Relaxed crystal structures

BaLa2ZnTe5 (I4/mcm), relaxed in r2SCAN+rVV10:
{"group": "I4/mcm", "cell": {"a": 8.792, "c": 15.317}, "sites": [["Ba", "4a", 0, 0, 0.25], ["La", "8h", 0.1549, 0.6549, 0], ["Zn", "4b", 0, 0.5, 0.25], ["Te", "4c", 0, 0, 0], ["Te", "16l", 0.1546, 0.6546, 0.6377]]}

CdZn3Te4 (I-42m), relaxed in r2SCAN+rVV10:
{"group": "I-42m", "cell": {"a": 6.197, "c": 12.339}, "sites": [["Cd", "2a", 0, 0, 0], ["Zn", "2b", 0, 0, 0.5], ["Zn", "4d", 0, 0.5, 0.25], ["Te", "8i", 0.2622, 0.2622, 0.1301]]}

MgCd2ZnTe4 (I-42m), relaxed in r2SCAN+rVV10:
{"group": "I-42m", "cell": {"a": 6.398, "c": 12.729}, "sites": [["Zn", "2a", 0, 0, 0], ["Mg", "2b", 0, 0, 0.5], ["Cd", "4d", 0, 0.5, 0.25], ["Te", "8i", 0.2407, 0.2407, 0.1183]]}

Mg5Zn2As2Te4 (P-3m1), relaxed in r2SCAN+rVV10:
{"group": "P-3m1", "cell": {"a": 4.129, "c": 20.363}, "sites": [["Mg", "2c", 0, 0, 0.1612], ["Mg", "2c", 0, 0, 0.3307], ["Mg", "1b", 0, 0, 0.5], ["Zn", "2d", "2/3", "1/3", 0.0414], ["As", "2d", "1/3", "2/3", 0.0844], ["Te", "2d", "2/3", "1/3", 0.2462], ["Te", "2d", "1/3", "2/3", 0.4154]]}

Ca4Zn2Sb2Te3 (P-3m1), relaxed in r2SCAN+rVV10:
{"group": "P-3m1", "cell": {"a": 4.452, "c": 18.44}, "sites": [["Ca", "2c", 0, 0, 0.2005], ["Ca", "2d", "1/3", "2/3", 0.4], ["Zn", "2d", "2/3", "1/3", 0.0531], ["Sb", "2d", "1/3", "2/3", 0.0969], ["Te", "2d", "2/3", "1/3", 0.3001], ["Te", "1b", 0, 0, 0.5]]}

Mg7Zn2As2Te6 (P-3m1), relaxed in r2SCAN+rVV10:
{"group": "P-3m1", "cell": {"a": 4.145, "c": 27.193}, "sites": [["Mg", "2c", 0, 0, 0.1204], ["Mg", "2c", 0, 0, 0.247], ["Mg", "2c", 0, 0, 0.3735], ["Mg", "1b", 0, 0, 0.5], ["Zn", "2d", "2/3", "1/3", 0.031], ["As", "2d", "1/3", "2/3", 0.0631], ["Te", "2d", "2/3", "1/3", 0.1839], ["Te", "2d", "1/3", "2/3", 0.3103], ["Te", "2d", "2/3", "1/3", 0.4368]]}

Mg7Zn2As2Te6 (P-4m2), relaxed in r2SCAN+rVV10:
{"group": "P-4m2", "cell": {"a": 4.363, "c": 26.347}, "sites": [["Zn", "1a", 0, 0, 0], ["Zn", "1b", 0.5, 0.5, 0], ["As", "2g", 0, 0.5, 0.0532], ["Mg", "2f", 0.5, 0.5, 0.1145], ["Te", "2g", 0, 0.5, 0.8217], ["Mg", "2e", 0, 0, 0.2426], ["Te", "2g", 0, 0.5, 0.3069], ["Mg", "2f", 0.5, 0.5, 0.3713], ["Te", "2g", 0, 0.5, 0.5643], ["Mg", "1d", 0, 0, 0.5]]}

Mg7Zn2As2Te6 (P-4m2), relaxed in r2SCAN+rVV10:
{"group": "P-4m2", "cell": {"a": 4.425, "c": 25.406}, "sites": [["Mg", "1a", 0, 0, 0], ["Mg", "1b", 0.5, 0.5, 0], ["As", "2g", 0, 0.5, 0.0587], ["Zn", "2f", 0.5, 0.5, 0.1144], ["Te", "2g", 0, 0.5, 0.8283], ["Mg", "2e", 0, 0, 0.2373], ["Te", "2g", 0, 0.5, 0.3029], ["Mg", "2f", 0.5, 0.5, 0.3686], ["Te", "2g", 0, 0.5, 0.5657], ["Mg", "1d", 0, 0, 0.5]]}
